Relaxed point defects in MgZn3Se4 (P-43m)

Each is one defect in a periodic cell, named by the atoms that it adds and removes. Nearby atoms may have rearranged, and its site needn't be the most stable one. Unless it was free, the lattice is the bulk crystal's, which may come from another functional.

Si in place of one Se atom (Mg6Se23SiZn18), relaxed in r2SCAN:
48
Lattice="-5.7378 -5.7378 5.7378 -5.7378 5.7378 5.7378 -5.7378 0 -11.4757" pbc="T T T"
Se -7.03 -1.306 -10.1
Se -7.161 1.443 -7.199
Zn -8.953 -3.197 -6.26
Mg -11.211 -5.471 -5.784
Mg -11.456 -0.042 -5.752
Mg -5.952 -0.224 -5.689
Zn -8.554 2.845 -5.738
Se -9.971 1.423 -4.294
Se -4.416 1.308 -4.246
Si -9.534 -3.832 -4.062
Se -7.674 -1.916 -4.113
Zn -11.388 2.93 -2.967
Zn -11.364 -2.877 -2.892
Zn -2.895 -0.045 -2.851
Zn -5.77 2.809 -2.847
Zn -5.817 -2.962 -2.689
Zn -8.763 -0.08 -2.736
Se -12.85 1.465 -1.63
Se -15.682 -1.444 -1.457
Se -7.268 1.417 -1.455
Se -4.309 -1.466 -1.422
Se -10.023 4.288 -1.443
Se -10.146 -1.436 -1.27
Se -7.201 -4.329 -1.231
Mg -5.788 -0.004 0.047
Zn -8.637 2.864 0.016
Zn -8.743 -2.927 0.081
Mg -11.606 0.076 0.124
Se -4.275 1.496 1.444
Se -7.314 -1.466 1.468
Se -10.068 1.525 1.538
Se -7.208 4.228 1.516
Se -12.975 -1.507 1.551
Zn -5.795 -2.859 2.768
Zn -2.788 0.065 2.772
Zn -8.65 0.031 2.897
Zn -14.317 0.099 2.89
Zn -5.713 2.864 2.912
Se -4.301 -1.387 4.068
Se -7.188 -4.267 4.232
Se -10.026 -1.496 4.26
Se -7.193 1.467 4.292
Zn -8.598 -2.875 5.701
Zn -8.517 2.948 5.739
Mg -11.401 -0.06 5.846
Se -7.189 -1.516 7.177
Se -9.934 1.515 7.2
Zn -8.556 -0.042 8.535

Si in place of one Se atom (Mg6Se23SiZn18, charge +2), relaxed in r2SCAN:
48
Lattice="-5.7378 -5.7378 5.7378 -5.7378 5.7378 5.7378 -5.7378 0 -11.4757" pbc="T T T"
Se -6.755 -0.954 -9.676
Zn -8.685 0.198 -8.515
Se -7.503 1.494 -6.875
Zn -8.359 -2.524 -6.072
Mg -11.492 -0.032 -5.66
Mg -5.898 0.089 -5.524
Zn -8.782 2.978 -5.527
Se -12.82 -1.633 -4.196
Se -7.333 -1.52 -4.19
Se -10.137 1.515 -4.149
Si -10.649 -5.299 -3.162
Zn -2.833 0.021 -2.922
Zn -8.72 0.006 -2.822
Zn -11.453 2.853 -2.661
Zn -11.593 -3.152 -2.587
Se -10.064 -1.541 -1.499
Se -4.286 -1.426 -1.548
Se -13.007 1.426 -1.451
Se -7.241 1.496 -1.507
Se -10.137 4.464 -1.346
Zn -8.624 -2.895 -0.082
Mg -11.412 -0.006 -0.03
Mg -5.765 0.017 -0.043
Zn -8.49 2.895 0.045
Se -12.778 -1.564 1.422
Se -7.214 -1.492 1.362
Se -9.977 1.514 1.414
Se -4.26 1.48 1.387
Se -9.966 -4.255 1.477
Se -7.147 4.303 1.475
Zn -14.1 0.036 2.479
Zn -5.75 -2.848 2.745
Zn -8.579 -0.035 2.775
Zn -11.478 2.836 2.832
Zn -5.683 2.857 2.807
Zn -11.372 -2.9 2.934
Se -7.209 -4.181 4.201
Se -4.333 -1.431 4.187
Se -12.966 1.435 4.175
Se -7.137 1.423 4.206
Se -9.952 -1.425 4.264
Zn -8.896 2.56 5.328
Mg -5.809 5.664 5.391
Zn -8.576 -2.81 5.744
Mg -11.479 0.018 5.682
Se -9.945 1.468 7.175
Zn -8.527 -0.088 8.496
Se -9.946 -1.483 9.943

Si in place of one Se atom (Mg6Se23SiZn18, charge +4), relaxed in r2SCAN:
48
Lattice="-5.7378 -5.7378 5.7378 -5.7378 5.7378 5.7378 -5.7378 0 -11.4757" pbc="T T T"
Se -7.133 -1.352 -9.899
Si -5.622 0.31 -8.878
Se -7.158 1.361 -7.285
Zn -8.261 -2.536 -6.115
Mg -5.713 0.039 -5.549
Zn -8.759 3.09 -5.546
Se -7.217 -1.504 -4.257
Se -9.952 1.445 -4.307
Zn -8.586 0.004 -2.87
Zn -2.813 0.029 -2.869
Zn -11.456 2.713 -2.939
Zn -11.707 -2.539 -2.681
Se -10.155 4.528 -1.719
Se -7.126 -4.207 -1.46
Se -9.936 -1.513 -1.506
Se -15.658 -1.441 -1.505
Se -4.252 -1.409 -1.524
Se -12.887 1.428 -1.489
Se -7.208 1.523 -1.532
Mg -5.747 0.018 -0.058
Zn -8.57 -2.884 0.032
Mg -11.332 0.03 -0.037
Zn -8.265 2.65 0.289
Se -12.792 -1.494 1.402
Se -7.189 -1.439 1.413
Se -4.302 1.532 1.391
Se -9.933 -4.247 1.491
Se -9.954 1.484 1.477
Se -7.126 4.356 1.476
Zn -5.751 -2.837 2.769
Zn -3.127 0.039 2.805
Zn -11.401 2.885 2.836
Zn -5.701 2.906 2.845
Zn -11.349 -2.875 2.898
Zn -8.556 -0.033 2.858
Zn -13.816 -0.274 3.135
Se -7.176 -4.191 4.225
Se -4.315 -1.468 4.248
Se -7.142 1.491 4.213
Se -9.97 -1.426 4.263
Zn -8.765 2.708 5.458
Mg -5.821 5.68 5.51
Zn -8.616 -2.864 5.679
Mg -5.74 0.031 5.719
Mg -11.372 0.057 5.747
Se -7.223 -1.446 7.14
Se -9.926 1.552 7.204
Zn -8.573 0.041 8.529

Si in place of one Se atom (Mg6Se23SiZn18, charge +1, atomic moments summing to 0.5 μB), relaxed in r2SCAN:
48
Lattice="-5.7378 -5.7378 5.7378 -5.7378 5.7378 5.7378 -5.7378 0 -11.4757" pbc="T T T"
Se -7.054 -1.336 -10.086
Se -7.155 1.454 -7.184
Zn -8.882 -3.204 -6.34
Mg -11.425 -0.029 -5.761
Mg -5.952 -0.193 -5.653
Zn -8.551 2.893 -5.741
Se -12.815 -1.579 -4.296
Se -9.931 1.442 -4.31
Se -4.434 1.359 -4.23
Si -9.406 -3.671 -4.103
Se -7.614 -1.842 -4.079
Zn -11.353 2.934 -2.997
Zn -2.892 -0.005 -2.862
Zn -5.777 2.881 -2.832
Zn -11.33 -2.873 -2.741
Zn -5.76 -2.916 -2.685
Zn -8.72 -0.009 -2.717
Se -12.798 1.449 -1.672
Se -15.64 -1.438 -1.511
Se -4.28 -1.437 -1.416
Se -7.254 1.481 -1.438
Se -10.052 4.306 -1.427
Se -7.193 -4.279 -1.245
Se -10.08 -1.407 -1.249
Mg -5.772 0.025 0.041
Zn -8.629 2.896 0.041
Zn -8.721 -2.917 0.127
Mg -11.575 0.108 0.119
Se -4.251 1.518 1.441
Se -7.284 -1.449 1.467
Se -10.049 1.541 1.545
Se -7.209 4.258 1.52
Se -13.019 -1.402 1.551
Zn -5.751 -2.835 2.751
Zn -2.787 0.079 2.768
Zn -8.622 0.041 2.901
Zn -5.712 2.869 2.893
Zn -14.311 0.078 3.042
Se -4.268 -1.384 4.074
Se -7.183 -4.223 4.204
Se -10.008 -1.464 4.268
Se -7.171 1.474 4.291
Zn -8.581 -2.854 5.702
Zn -8.527 2.925 5.729
Mg -11.408 -0.052 5.84
Se -9.916 1.496 7.193
Zn -8.49 -0.056 8.483
Mg -11.362 0.101 11.314

Si in place of one Se atom (Mg6Se23SiZn18, charge +3, atomic moments summing to 0.5 μB), relaxed in r2SCAN:
48
Lattice="-5.7378 -5.7378 5.7378 -5.7378 5.7378 5.7378 -5.7378 0 -11.4757" pbc="T T T"
Se -6.803 -1.01 -9.717
Si -5.03 0.363 -8.884
Se -7.385 1.492 -6.974
Zn -8.307 -2.516 -6.125
Mg -11.47 -0.019 -5.702
Zn -8.712 2.982 -5.596
Mg -5.841 0.087 -5.525
Se -12.83 -1.596 -4.251
Se -7.293 -1.521 -4.227
Se -10.049 1.497 -4.234
Zn -8.674 0.01 -2.855
Zn -2.841 0.039 -2.922
Zn -11.391 2.809 -2.768
Zn -11.589 -2.983 -2.647
Se -4.265 -1.42 -1.555
Se -7.172 -4.226 -1.487
Se -15.645 -1.465 -1.547
Se -10.013 -1.531 -1.507
Se -12.933 1.447 -1.499
Se -7.211 1.499 -1.533
Se -10.077 4.478 -1.433
Mg -5.741 0.019 -0.059
Zn -8.609 -2.866 -0.018
Mg -11.405 0.001 -0.041
Zn -8.355 2.74 0.171
Se -12.847 -1.48 1.436
Se -7.188 -1.46 1.378
Se -9.971 1.486 1.433
Se -4.263 1.505 1.376
Se -9.976 -4.223 1.485
Se -7.139 4.324 1.48
Zn -5.727 -2.841 2.737
Zn -8.55 -0.028 2.805
Zn -11.443 2.857 2.816
Zn -5.672 2.878 2.812
Zn -11.389 -2.837 2.91
Zn -14.034 -0.047 2.854
Zn -2.99 0.204 2.934
Se -7.211 -4.159 4.176
Se -4.307 -1.429 4.18
Se -7.118 1.45 4.206
Se -9.954 -1.406 4.259
Zn -8.861 2.587 5.333
Mg -5.904 5.587 5.305
Zn -8.591 -2.812 5.715
Mg -11.434 0.031 5.717
Se -9.911 1.498 7.176
Zn -8.504 -0.047 8.487

Si in place of one Se atom (Mg12Se47SiZn36, charge -2), relaxed in r2SCAN:
96
Lattice="5.7378 11.4757 5.7378 5.7378 5.7378 -11.4757 -5.7378 11.4757 -5.7378" pbc="T T T"
Zn 2.728 17.331 -14.477
Zn 0.001 14.369 -14.34
Se 1.486 15.716 -12.94
Zn 2.899 8.622 -11.472
Zn 2.853 14.323 -11.493
Mg 0 17.217 -11.541
Zn 2.877 20.1 -11.531
Se 4.238 10.021 -9.987
Se 1.462 12.935 -10.023
Se 4.266 15.729 -10.019
Se -1.465 15.755 -10.04
Se 1.471 18.688 -10.043
Se 4.261 21.491 -10.011
Zn 5.845 8.481 -8.736
Zn 2.898 5.744 -8.596
Zn -2.857 11.482 -8.58
Zn 2.847 11.464 -8.622
Zn -0.009 14.336 -8.643
Zn 5.732 14.322 -8.622
Zn 2.856 17.209 -8.64
Zn 5.73 20.089 -8.624
Zn 2.859 22.95 -8.616
Se 4.231 7.233 -7.191
Se 1.435 10.017 -7.202
Se 7.187 10.034 -7.187
Se 4.25 12.943 -7.21
Se -1.451 12.969 -7.246
Se 1.466 15.743 -7.231
Se 7.196 15.728 -7.22
Se 4.27 18.668 -7.229
Se 1.456 21.473 -7.219
Se 7.199 21.476 -7.221
Se 4.254 24.412 -7.213
Mg -0.005 17.205 -5.759
Zn 2.877 20.075 -5.758
Mg 5.734 22.945 -5.752
Zn -2.864 8.631 -5.737
Zn 2.834 8.598 -5.747
Mg -0.066 11.478 -5.736
Mg 5.717 11.467 -5.743
Zn 2.839 14.332 -5.744
Zn 8.589 14.321 -5.731
Mg 5.741 17.205 -5.746
Zn -2.994 14.217 -5.632
Se 1.453 7.198 -4.278
Se -1.467 9.979 -4.251
Se 4.245 10.005 -4.272
Si -4.331 12.9 -4.334
Se 1.433 12.95 -4.267
Se 7.168 12.931 -4.261
Se 4.258 15.736 -4.283
Se 9.965 15.708 -4.277
Se -1.448 15.77 -4.29
Se 1.478 18.669 -4.309
Se 7.211 18.673 -4.283
Se 4.266 21.473 -4.286
Zn 2.852 5.728 -2.891
Zn -0.018 8.587 -2.888
Zn 5.732 8.595 -2.899
Zn 2.836 11.471 -2.882
Zn 5.719 14.337 -2.863
Zn -0.056 14.361 -2.86
Zn -2.861 17.162 -2.863
Zn 2.861 17.212 -2.88
Zn 0.008 20.059 -2.887
Zn 5.743 20.073 -2.883
Zn 0.006 2.884 -2.841
Se 1.49 4.284 -1.5
Se -1.465 7.178 -1.466
Se 4.266 7.205 -1.487
Se 1.456 9.992 -1.473
Se -1.455 12.94 -1.454
Se 4.248 12.93 -1.469
Se 7.191 15.735 -1.474
Se 1.466 15.753 -1.477
Se -1.477 18.683 -1.479
Se 4.264 18.675 -1.485
Se 1.464 21.446 -1.512
Mg -0.002 5.678 -0.002
Zn 2.853 8.584 -0.006
Mg -0.015 11.472 -0.015
Mg 5.731 11.468 0.002
Zn 8.595 14.336 0.003
Zn 2.854 14.351 -0.009
Mg -0.008 17.22 -0.009
Mg 5.726 17.208 -0.007
Se 1.449 12.944 1.447
Se 1.464 7.174 1.464
Se 4.257 9.989 1.456
Se 7.195 12.936 1.471
Se 4.257 15.737 1.459
Se 1.459 18.685 1.458
Zn 2.851 11.481 2.848
Zn 2.86 17.215 2.856
Se 4.234 12.934 4.231
Mg 5.731 11.461 5.728

Si in place of one Se atom (Mg12Se47SiZn36, charge -1, atomic moments summing to 0.4 μB), relaxed in r2SCAN:
96
Lattice="5.7378 11.4757 5.7378 5.7378 5.7378 -11.4757 -5.7378 11.4757 -5.7378" pbc="T T T"
Zn 2.746 17.19 -14.459
Zn 2.859 22.895 -14.35
Se 4.248 18.642 -12.96
Se 4.253 24.41 -12.958
Se 4.264 12.908 -12.948
Se 1.462 15.686 -12.938
Mg 5.745 5.762 -11.462
Mg 5.732 11.423 -11.478
Zn 2.865 14.316 -11.483
Mg -0.006 17.214 -11.534
Mg 5.722 17.21 -11.49
Zn 2.852 20.073 -11.541
Mg 5.718 22.938 -11.493
Se 4.201 10.024 -10.01
Se 1.452 12.934 -10.025
Se 7.197 12.92 -10.013
Se -1.477 15.748 -10.049
Se 4.265 15.731 -10.015
Se 1.456 18.68 -10.038
Se 7.195 18.675 -10.016
Se 4.245 21.47 -10.034
Se 7.181 24.408 -10.03
Zn 5.695 8.485 -8.733
Zn 2.83 11.48 -8.601
Zn -0.008 14.349 -8.647
Zn 5.732 14.327 -8.617
Zn 2.854 17.212 -8.635
Zn 8.597 17.211 -8.611
Zn 5.716 20.081 -8.629
Zn 2.856 22.941 -8.631
Zn 8.584 22.951 -8.626
Zn 5.724 25.807 -8.61
Se -1.459 12.944 -7.274
Se 4.2 7.206 -7.197
Se 1.422 10.009 -7.21
Se 7.161 9.988 -7.232
Se 4.25 12.946 -7.208
Se 1.456 15.749 -7.227
Se 7.199 15.736 -7.214
Se 4.255 18.674 -7.226
Se 9.997 18.684 -7.214
Se 1.452 21.478 -7.227
Se 7.179 21.477 -7.234
Se 4.241 24.402 -7.222
Mg 5.729 11.461 -5.76
Zn -2.993 14.225 -5.777
Mg 5.719 17.202 -5.755
Zn 2.851 20.075 -5.76
Zn 8.586 20.09 -5.751
Mg 5.722 22.944 -5.753
Zn 2.828 8.611 -5.744
Mg -0.062 11.476 -5.739
Zn 2.835 14.34 -5.746
Zn 8.6 14.334 -5.743
Mg -0.023 17.2 -5.744
Se 1.449 7.198 -4.284
Se -1.468 9.95 -4.272
Se 4.246 10.011 -4.281
Se 1.434 12.943 -4.277
Se 7.186 12.94 -4.281
Se -1.495 15.727 -4.31
Se 4.247 15.739 -4.284
Se 9.997 15.741 -4.279
Se 1.454 18.678 -4.286
Se 7.184 18.67 -4.292
Se 4.25 21.467 -4.294
Si -4.2 13.02 -4.201
Zn 2.869 5.745 -2.903
Zn -0.011 8.579 -2.872
Zn 5.726 8.603 -2.899
Zn 2.838 11.474 -2.882
Zn -0.069 14.335 -2.878
Zn 5.712 14.336 -2.883
Zn 2.843 17.202 -2.879
Zn 8.587 17.208 -2.875
Zn -0.009 20.073 -2.872
Zn 5.722 20.072 -2.888
Zn 2.859 22.947 -2.884
Se 1.464 4.286 -1.533
Se 4.265 7.209 -1.484
Se 1.458 9.993 -1.471
Se 4.247 12.935 -1.48
Se 1.441 15.732 -1.489
Se 7.177 15.728 -1.484
Se 4.25 18.664 -1.493
Se 1.454 21.482 -1.474
Zn 2.855 8.589 -0.002
Mg 5.718 11.464 -0.014
Zn 2.846 14.342 -0.018
Zn 8.584 14.334 -0.011
Mg 5.719 17.206 -0.013
Zn 2.862 20.072 -0.012
Se 7.181 12.932 1.449
Se 4.239 15.738 1.445
Se 4.258 9.999 1.464
Zn 5.723 14.353 2.852
